Relaxed point defects in PZn2GaN4 (P21)

Each is one defect in a periodic cell, named by the atoms that it adds and removes. Nearby atoms may have rearranged, and its site needn't be the most stable one. Unless it was free, the lattice is the bulk crystal's, which may come from another functional.

Cu in place of one Ga atom (CuGa7N32P8Zn16, charge +1, atomic moments summing to 2.5 μB), relaxed in HSE06:
64
Lattice="-5.3421 5.0852 6.2793 5.3421 5.0852 -6.2793 -5.3227 5.0852 -6.2999" pbc="T T T"
Zn 0.933 7.617 -9.421
Zn -0.908 10.174 -9.443
P -1.717 7.638 -7.866
Zn -3.483 10.166 -7.918
N -3.273 7.125 -7.798
N 2.062 7.124 -7.797
N -1.644 9.274 -7.799
N -3.266 12.202 -7.796
N -0.905 7.089 -6.486
Ga 4.387 5.091 -6.284
Ga -4.389 7.636 -6.32
Ga 0.973 7.625 -6.303
Ga -0.926 10.158 -6.267
Ga -4.386 12.708 -6.314
Cu -0.944 5.074 -6.25
N -4.411 9.585 -6.095
N -2.081 4.556 -4.768
N 3.287 4.573 -4.788
P -3.647 5.104 -4.754
N -3.683 6.733 -4.801
N 1.67 6.743 -4.773
N -2.041 9.663 -4.791
N -3.671 11.819 -4.796
P 1.729 5.109 -4.713
Zn -1.847 7.622 -4.653
P -3.606 10.177 -4.737
N -4.315 4.544 -3.393
N 1.013 4.553 -3.377
N -4.32 9.634 -3.39
Zn -0.9 5.101 -3.162
Zn -6.232 10.176 -3.161
Zn -0.903 10.176 -3.154
Zn 0.919 2.548 -3.134
Zn -4.404 7.64 -3.139
Zn 0.919 7.641 -3.128
N -6.329 7.089 -2.92
N -1.005 7.095 -2.917
N -6.329 12.173 -2.915
Zn -3.478 10.18 -1.653
P -1.719 2.557 -1.574
Zn -3.473 5.093 -1.628
P -7.045 7.6 -1.563
P -1.72 7.635 -1.568
Zn -8.806 10.189 -1.624
N -1.654 4.2 -1.517
N -3.283 7.119 -1.514
N -6.982 9.259 -1.507
N -1.659 9.277 -1.516
N -0.918 1.958 -0.214
N -6.235 7.028 -0.212
N -0.913 7.042 -0.211
Ga -0.945 5.088 0.011
Ga -4.382 7.619 -0.023
N -4.414 4.495 0.212
N -9.768 9.58 0.178
N -4.367 9.58 0.185
N -2.041 4.579 1.511
N -3.674 6.735 1.503
Zn -1.844 2.55 1.624
P -3.605 5.096 1.569
Zn -7.175 7.597 1.606
Zn -1.849 7.618 1.625
N -4.311 4.556 2.925
N -6.346 7.101 3.358

Cu in place of one Ga atom (CuGa7N32P8Zn16, atomic moments summing to 1.7 μB), loosely relaxed in HSE06:
64
Lattice="-5.3421 5.0852 6.2793 5.3421 5.0852 -6.2793 -5.3227 5.0852 -6.2999" pbc="T T T"
Zn -0.907 10.176 -9.454
Zn 0.931 7.627 -9.418
Zn -3.487 10.163 -7.929
N -3.259 7.133 -7.792
N 2.066 7.123 -7.789
P -1.69 7.655 -7.831
N -1.657 9.302 -7.822
N -3.272 12.19 -7.797
N -0.896 7.136 -6.469
Cu -0.94 5.119 -6.308
Ga 4.389 5.087 -6.279
Ga -4.377 7.632 -6.315
Ga 0.95 7.629 -6.301
Ga -0.934 10.133 -6.273
Ga -4.382 12.709 -6.314
N -4.414 9.583 -6.088
N -2.067 4.537 -4.788
N 3.283 4.574 -4.793
P -3.621 5.094 -4.751
N -3.674 6.73 -4.796
N 1.668 6.736 -4.779
N -2.046 9.662 -4.78
N -3.677 11.819 -4.792
P 1.72 5.098 -4.728
Zn -1.829 7.618 -4.676
P -3.605 10.179 -4.731
N -4.313 4.547 -3.393
N 1.004 4.551 -3.387
N -4.323 9.633 -3.386
Zn -0.914 5.094 -3.187
Zn -0.904 10.174 -3.156
Zn 0.926 2.548 -3.125
Zn -4.408 7.634 -3.143
Zn 0.919 7.637 -3.131
Zn -6.236 10.185 -3.134
N -6.335 7.085 -2.921
N -1.007 7.093 -2.914
N -6.333 12.186 -2.909
P -1.716 2.554 -1.572
Zn -3.477 5.089 -1.632
P -7.048 7.595 -1.562
P -1.724 7.633 -1.568
Zn -8.781 10.188 -1.625
Zn -3.491 10.177 -1.638
N -1.649 4.197 -1.517
N -3.286 7.117 -1.509
N -6.977 9.234 -1.493
N -1.661 9.275 -1.516
N -0.912 1.957 -0.211
N -6.24 7.002 -0.213
N -0.916 7.042 -0.208
Ga -0.947 5.086 0.013
Ga -4.396 7.62 -0.018
N -4.404 4.503 0.21
N -9.763 9.582 0.177
N -4.397 9.568 0.185
N -2.038 4.581 1.517
N -3.675 6.738 1.506
Zn -1.85 2.547 1.629
P -3.604 5.1 1.565
Zn -7.178 7.612 1.602
Zn -1.849 7.626 1.638
N -4.308 4.557 2.921
N -6.343 7.094 3.363

Cu in place of one Ga atom (CuGa7N32P8Zn16, charge -1, atomic moments summing to 0.9 μB), loosely relaxed in HSE06:
64
Lattice="-5.3421 5.0852 6.2793 5.3421 5.0852 -6.2793 -5.3227 5.0852 -6.2999" pbc="T T T"
Zn 0.928 7.636 -9.417
Zn -0.903 10.188 -9.44
Zn -3.49 10.165 -7.946
N -3.265 7.13 -7.792
N 2.069 7.124 -7.794
P -1.696 7.658 -7.823
N -1.669 9.306 -7.816
N -3.278 12.179 -7.797
N -0.899 7.145 -6.47
Cu -0.965 5.098 -6.262
Ga 4.388 5.079 -6.266
Ga -4.376 7.623 -6.309
Ga 0.948 7.618 -6.302
Ga -0.933 10.15 -6.28
Ga -4.377 12.713 -6.315
N -4.415 9.578 -6.081
N -2.083 4.546 -4.79
N 3.321 4.586 -4.754
P 1.741 5.079 -4.761
N -3.685 6.726 -4.783
N 1.681 6.731 -4.785
N -2.049 9.662 -4.787
N -3.68 11.817 -4.79
P -3.615 5.081 -4.726
Zn -1.834 7.605 -4.684
P -3.607 10.178 -4.724
N 1.016 4.547 -3.404
N -4.334 4.552 -3.372
N -4.321 9.638 -3.377
Zn -0.914 5.08 -3.213
Zn -0.908 10.174 -3.163
Zn 0.928 2.55 -3.131
Zn -4.415 7.635 -3.135
Zn 0.927 7.631 -3.138
Zn -6.247 10.177 -3.113
N -6.339 7.093 -2.919
N -1.002 7.086 -2.92
N -6.337 12.185 -2.901
P -1.713 2.55 -1.575
Zn -3.474 5.085 -1.637
P -7.059 7.634 -1.569
P -1.717 7.631 -1.575
Zn -8.787 10.176 -1.622
Zn -3.493 10.167 -1.615
N -1.64 4.192 -1.518
N -3.276 7.111 -1.514
N -7.02 9.248 -1.515
N -1.64 9.27 -1.518
N -0.911 1.954 -0.214
N -6.242 7.017 -0.22
N -0.911 7.037 -0.212
Ga -0.945 5.083 0.013
Ga -4.389 7.648 -0.023
N -4.403 4.502 0.198
N -9.772 9.581 0.196
N -4.331 9.562 0.172
N -2.045 4.585 1.508
N -3.67 6.739 1.499
Zn -1.85 2.548 1.635
P -3.61 5.099 1.557
Zn -7.18 7.637 1.591
Zn -1.846 7.637 1.643
N -4.324 4.554 2.904
N -6.343 7.093 3.356

Cu in place of one Ga atom (CuGa7N32P8Zn16, charge -2), loosely relaxed in HSE06:
64
Lattice="-5.3421 5.0852 6.2793 5.3421 5.0852 -6.2793 -5.3227 5.0852 -6.2999" pbc="T T T"
Zn 0.924 7.64 -9.42
Zn -0.918 10.19 -9.439
Zn -3.499 10.171 -7.945
N -3.271 7.14 -7.798
N 2.07 7.123 -7.796
P -1.698 7.668 -7.83
N -1.69 9.317 -7.822
N -3.283 12.174 -7.801
N -0.904 7.195 -6.486
Ga 4.393 5.072 -6.26
Cu -0.904 5.167 -6.254
Ga -4.37 7.607 -6.3
Ga 0.937 7.605 -6.305
Ga -0.938 10.146 -6.288
Ga -4.369 12.715 -6.316
N -4.418 9.567 -6.075
N 3.324 4.586 -4.752
P 1.738 5.074 -4.761
N -3.689 6.715 -4.769
N 1.687 6.732 -4.786
N -2.049 9.655 -4.787
N -3.68 11.811 -4.789
N -2.103 4.524 -4.716
P -3.599 5.061 -4.698
Zn -1.825 7.564 -4.706
P -3.604 10.174 -4.723
N 1.021 4.545 -3.398
N -4.372 4.554 -3.355
N -4.316 9.635 -3.376
Zn -0.911 5.087 -3.24
Zn -0.909 10.169 -3.166
Zn 0.925 2.549 -3.132
Zn -4.419 7.63 -3.134
Zn 0.932 7.637 -3.139
Zn -6.241 10.186 -3.096
N -6.338 7.078 -2.93
N -0.997 7.093 -2.918
N -6.345 12.198 -2.915
P -1.712 2.548 -1.577
Zn -3.475 5.077 -1.641
P -1.716 7.632 -1.574
P -7.062 7.656 -1.591
N -7.031 9.24 -1.577
Zn -8.749 10.18 -1.584
Zn -3.518 10.165 -1.598
N -1.634 4.187 -1.515
N -3.273 7.107 -1.511
N -1.638 9.27 -1.518
N -0.91 1.948 -0.215
N -6.247 7.008 -0.236
N -0.909 7.033 -0.214
Ga -0.945 5.079 0.013
Ga -4.407 7.655 -0.025
N -4.403 4.501 0.197
N -4.294 9.546 0.177
N -9.774 9.573 0.213
N -2.048 4.589 1.501
N -3.676 6.739 1.494
Zn -1.848 2.553 1.637
P -3.613 5.099 1.557
Zn -1.853 7.641 1.635
Zn -7.173 7.658 1.576
N -4.322 4.561 2.908
N -6.344 7.086 3.356

Cu in place of one Ga atom (CuGa7N32P8Zn16, charge +2), loosely relaxed in HSE06:
64
Lattice="-5.3421 5.0852 6.2793 5.3421 5.0852 -6.2793 -5.3227 5.0852 -6.2999" pbc="T T T"
Zn 0.969 7.624 -9.422
Zn -0.841 10.23 -9.439
Zn -3.442 10.125 -7.919
N 2.071 7.126 -7.801
N -3.25 7.169 -7.806
P -1.677 7.674 -7.842
N -1.602 9.329 -7.843
N -3.304 12.186 -7.753
N -0.875 7.193 -6.482
Ga -4.392 7.656 -6.35
Ga 4.261 5.119 -6.309
Ga 0.991 7.639 -6.299
Ga -4.473 12.677 -6.301
Cu -0.707 5.263 -6.229
Ga -0.883 10.067 -6.249
N -4.413 9.589 -6.108
P -3.776 5.103 -4.919
N -3.665 6.703 -4.854
N 1.685 6.738 -4.771
N -2.047 9.639 -4.785
P -3.596 10.169 -4.752
N -3.678 11.811 -4.804
N 3.351 4.635 -4.71
P 1.765 5.096 -4.731
Zn -1.81 7.601 -4.694
N -4.171 4.518 -3.493
N 1.044 4.537 -3.385
N -4.324 9.628 -3.403
Zn -6.151 10.317 -3.356
Zn 0.94 2.549 -3.151
Zn -0.91 10.155 -3.159
Zn -4.377 7.648 -3.14
Zn 0.933 7.649 -3.147
Zn -0.702 5.176 -2.934
N -1.009 7.091 -2.927
N -6.307 12.2 -2.912
N -6.346 7.327 -2.786
Zn -3.456 5.089 -1.665
Zn -8.937 10.285 -1.668
P -1.717 2.552 -1.575
P -1.755 7.632 -1.579
Zn -3.516 10.176 -1.639
N -1.649 4.199 -1.53
N -3.302 7.092 -1.537
N -1.696 9.264 -1.547
P -7.084 7.499 -1.384
N -7.476 9.178 -0.671
N -0.925 1.979 -0.21
N -0.967 7.024 -0.216
N -6.197 6.93 -0.141
Ga -0.96 5.075 0.013
Ga -4.344 7.617 -0.003
N -9.949 9.578 0.105
N -4.357 4.502 0.203
N -4.275 9.532 0.199
N -7.55 9.28 0.645
N -2.026 4.572 1.526
N -3.636 6.736 1.515
P -3.587 5.106 1.563
Zn -7.135 7.46 1.635
Zn -1.849 7.685 1.644
Zn -1.862 2.559 1.672
N -4.303 4.551 2.911
N -6.321 7.094 3.369
